Relaxed structures from a DFT study of Ta(NH2)(HF)F adsorbed on N-terminated ε-TaN(10-11)

They can include metastable forms and reference structures, such as a clean host or a free molecule. Learned potentials proposed many of the starting structures, and made any amorphous part.

A slab (F2H3N49Ta49), relaxed in rev-vdW-DF2 with the first 56 atoms held:
103
Lattice="10.7408 0 0 0 10.4199 0 0 0 25" pbc="T T F"
N 3.712 1.023 6
N 9.083 3.628 6
N 3.712 6.233 6
N 9.083 8.838 6
Ta 5.541 0 6.553
Ta 0.17 2.605 6.553
Ta 5.541 5.21 6.553
Ta 0.17 7.815 6.553
Ta 2.224 0 6.961
N 7.594 0.559 6.961
Ta 7.594 2.605 6.961
N 2.224 3.164 6.961
Ta 2.224 5.21 6.961
N 7.594 5.769 6.961
Ta 7.594 7.815 6.961
N 2.224 8.374 6.961
Ta 9.648 0 7.369
Ta 4.277 2.605 7.369
Ta 9.648 5.21 7.369
Ta 4.277 7.815 7.369
N 0.735 1.023 7.922
N 6.106 3.628 7.922
N 0.735 6.233 7.922
N 6.106 8.838 7.922
N 5.292 1.023 8.447
N 10.662 3.628 8.447
N 5.292 6.233 8.447
N 10.662 8.838 8.447
Ta 7.12 0 9
Ta 1.75 2.605 9
Ta 7.12 5.21 9
Ta 1.75 7.815 9
Ta 3.803 0 9.408
N 9.174 0.559 9.408
Ta 9.174 2.605 9.408
N 3.803 3.164 9.408
Ta 3.803 5.21 9.408
N 9.174 5.769 9.408
Ta 9.174 7.815 9.408
N 3.803 8.374 9.408
Ta 0.486 0 9.816
Ta 5.857 2.605 9.816
Ta 0.486 5.21 9.816
Ta 5.857 7.815 9.816
N 2.315 1.023 10.369
N 7.685 3.628 10.369
N 2.315 6.233 10.369
N 7.685 8.838 10.369
N 6.872 1.023 10.894
N 1.501 3.628 10.894
N 6.872 6.233 10.894
N 1.501 8.838 10.894
Ta 8.7 0 11.447
Ta 3.33 2.605 11.447
Ta 8.7 5.21 11.447
Ta 3.33 7.815 11.447
N 0.009 0.549 11.848
N 5.392 3.168 11.837
Ta 0.026 7.791 11.849
Ta 0.015 2.592 11.852
Ta 5.389 5.201 11.854
N 0.012 5.752 11.859
N 5.385 8.374 11.856
Ta 5.391 10.414 11.857
Ta 7.442 2.596 12.284
Ta 2.067 5.215 12.266
Ta 7.444 7.815 12.263
Ta 2.058 10.412 12.263
N 3.883 1.018 12.783
N 9.264 3.616 12.817
N 3.901 6.234 12.806
N 9.286 8.827 12.788
N 3.029 3.616 13.34
N 8.415 6.214 13.329
N 3.049 8.827 13.341
N 8.432 0.989 13.353
Ta 4.903 2.634 13.877
Ta 10.362 5.202 13.935
Ta 4.971 7.851 13.936
Ta 10.352 10.411 13.925
N 1.629 0.549 14.336
Ta 1.488 2.572 14.255
Ta 6.856 5.251 14.264
N 1.639 5.8 14.319
Ta 1.503 7.811 14.269
N 7.02 8.396 14.322
Ta 6.907 10.403 14.294
N 6.962 3.201 14.351
Ta 3.719 0.054 14.587
Ta 3.731 5.25 14.608
Ta 9.099 7.842 14.597
Ta 9.079 2.567 14.707
N 0.054 3.574 15.131
N 5.384 6.23 15.15
N 0.01 8.777 15.163
N 5.366 1.042 15.291
Ta 6.382 2.474 16.236
H 7.658 0.557 16.586
N 8.417 3.035 16.722
H 8.626 4.019 16.927
F 7.199 0.644 17.517
H 8.825 2.469 17.474
F 5.629 2.998 17.901

A slab (F2H3N49Ta49), relaxed in rev-vdW-DF2 with the first 56 atoms held:
103
Lattice="10.7408 0 0 0 10.4199 0 0 0 25" pbc="T T F"
N 3.712 1.023 6
N 9.083 3.628 6
N 3.712 6.233 6
N 9.083 8.838 6
Ta 5.541 0 6.553
Ta 0.17 2.605 6.553
Ta 5.541 5.21 6.553
Ta 0.17 7.815 6.553
Ta 2.224 0 6.961
N 7.594 0.559 6.961
Ta 7.594 2.605 6.961
N 2.224 3.164 6.961
Ta 2.224 5.21 6.961
N 7.594 5.769 6.961
Ta 7.594 7.815 6.961
N 2.224 8.374 6.961
Ta 9.648 0 7.369
Ta 4.277 2.605 7.369
Ta 9.648 5.21 7.369
Ta 4.277 7.815 7.369
N 0.735 1.023 7.922
N 6.106 3.628 7.922
N 0.735 6.233 7.922
N 6.106 8.838 7.922
N 5.292 1.023 8.447
N 10.662 3.628 8.447
N 5.292 6.233 8.447
N 10.662 8.838 8.447
Ta 7.12 0 9
Ta 1.75 2.605 9
Ta 7.12 5.21 9
Ta 1.75 7.815 9
Ta 3.803 0 9.408
N 9.174 0.559 9.408
Ta 9.174 2.605 9.408
N 3.803 3.164 9.408
Ta 3.803 5.21 9.408
N 9.174 5.769 9.408
Ta 9.174 7.815 9.408
N 3.803 8.374 9.408
Ta 0.486 0 9.816
Ta 5.857 2.605 9.816
Ta 0.486 5.21 9.816
Ta 5.857 7.815 9.816
N 2.315 1.023 10.369
N 7.685 3.628 10.369
N 2.315 6.233 10.369
N 7.685 8.838 10.369
N 6.872 1.023 10.894
N 1.501 3.628 10.894
N 6.872 6.233 10.894
N 1.501 8.838 10.894
Ta 8.7 0 11.447
Ta 3.33 2.605 11.447
Ta 8.7 5.21 11.447
Ta 3.33 7.815 11.447
N 5.379 3.154 11.846
N 0.022 5.773 11.835
Ta 5.397 10.395 11.849
N 0.016 0.561 11.858
Ta 0.023 2.602 11.864
Ta 5.385 5.197 11.851
Ta 0.02 7.806 11.855
N 5.382 8.356 11.861
Ta 2.075 0.002 12.267
Ta 7.428 2.596 12.262
Ta 2.073 5.198 12.282
Ta 7.437 7.821 12.267
N 3.917 1.011 12.788
N 9.25 3.623 12.784
N 3.894 6.222 12.813
N 9.273 8.84 12.806
N 8.422 1.012 13.342
N 8.4 6.222 13.34
N 3.041 8.815 13.333
N 3.058 3.588 13.351
Ta 10.345 0.037 13.939
Ta 4.984 2.593 13.921
Ta 10.27 5.239 13.872
Ta 4.989 7.803 13.938
N 1.656 0.593 14.33
Ta 1.53 2.601 14.301
N 6.995 3.154 14.337
Ta 6.859 5.178 14.254
N 1.599 5.788 14.344
Ta 1.489 7.846 14.272
N 7.009 8.403 14.32
Ta 6.877 10.415 14.271
Ta 3.732 0.025 14.598
Ta 9.079 2.661 14.589
Ta 9.103 7.859 14.607
Ta 3.71 5.161 14.701
N 5.423 6.175 15.135
N 0.018 8.836 15.149
N 5.38 0.961 15.166
N 10.724 3.652 15.302
Ta 1.03 5.062 16.206
N 3.08 5.478 16.755
H 3.352 6.413 17.081
H 3.472 4.788 17.403
F 1.286 3.402 18.003
F 0.294 5.55 17.992
H 0.822 4.119 18.47

A slab (F2H3N49Ta49), relaxed in rev-vdW-DF2 with the first 56 atoms held:
103
Lattice="10.7408 0 0 0 10.4199 0 0 0 25" pbc="T T F"
N 3.712 1.023 6
N 9.083 3.628 6
N 3.712 6.233 6
N 9.083 8.838 6
Ta 5.541 0 6.553
Ta 0.17 2.605 6.553
Ta 5.541 5.21 6.553
Ta 0.17 7.815 6.553
Ta 2.224 0 6.961
N 7.594 0.559 6.961
Ta 7.594 2.605 6.961
N 2.224 3.164 6.961
Ta 2.224 5.21 6.961
N 7.594 5.769 6.961
Ta 7.594 7.815 6.961
N 2.224 8.374 6.961
Ta 9.648 0 7.369
Ta 4.277 2.605 7.369
Ta 9.648 5.21 7.369
Ta 4.277 7.815 7.369
N 0.735 1.023 7.922
N 6.106 3.628 7.922
N 0.735 6.233 7.922
N 6.106 8.838 7.922
N 5.292 1.023 8.447
N 10.662 3.628 8.447
N 5.292 6.233 8.447
N 10.662 8.838 8.447
Ta 7.12 0 9
Ta 1.75 2.605 9
Ta 7.12 5.21 9
Ta 1.75 7.815 9
Ta 3.803 0 9.408
N 9.174 0.559 9.408
Ta 9.174 2.605 9.408
N 3.803 3.164 9.408
Ta 3.803 5.21 9.408
N 9.174 5.769 9.408
Ta 9.174 7.815 9.408
N 3.803 8.374 9.408
Ta 0.486 0 9.816
Ta 5.857 2.605 9.816
Ta 0.486 5.21 9.816
Ta 5.857 7.815 9.816
N 2.315 1.023 10.369
N 7.685 3.628 10.369
N 2.315 6.233 10.369
N 7.685 8.838 10.369
N 6.872 1.023 10.894
N 1.501 3.628 10.894
N 6.872 6.233 10.894
N 1.501 8.838 10.894
Ta 8.7 0 11.447
Ta 3.33 2.605 11.447
Ta 8.7 5.21 11.447
Ta 3.33 7.815 11.447
Ta 0.011 2.598 11.836
N 5.393 3.175 11.808
Ta 5.386 -0.001 11.867
N 0.007 0.56 11.855
Ta 5.385 5.207 11.856
N 0.016 5.763 11.859
Ta 0.02 7.804 11.855
N 5.383 8.374 11.869
Ta 7.449 2.59 12.263
Ta 2.084 5.227 12.277
Ta 7.437 7.822 12.267
Ta 2.066 10.411 12.259
N 3.887 1.03 12.796
N 9.29 3.623 12.796
N 3.899 6.23 12.834
N 9.268 8.837 12.79
N 3.046 3.616 13.289
N 8.414 6.215 13.341
N 8.377 0.969 13.362
N 3.054 8.807 13.365
Ta 4.979 2.633 13.845
Ta 10.322 0.024 13.918
Ta 10.375 5.208 13.95
Ta 5.003 7.812 13.947
Ta 6.761 0.073 14.334
N 1.589 0.546 14.276
N 7.02 3.175 14.294
Ta 6.877 5.187 14.254
N 1.641 5.808 14.332
Ta 1.471 7.815 14.265
N 7.002 8.475 14.319
Ta 1.624 2.571 14.399
Ta 3.631 0.029 14.649
Ta 9.135 2.632 14.606
Ta 9.083 7.851 14.592
Ta 3.716 5.105 14.686
N 5.405 6.162 15.131
N 0.028 3.572 15.18
N 10.72 8.795 15.166
N 5.275 1.168 15.351
Ta 3.743 2.454 16.322
N 3.131 0.438 16.738
F 3.676 4.531 16.803
H 2.151 0.265 16.985
H 3.734 10.326 17.38
H 2.491 3.94 18.005
F 2.42 3.006 18.207
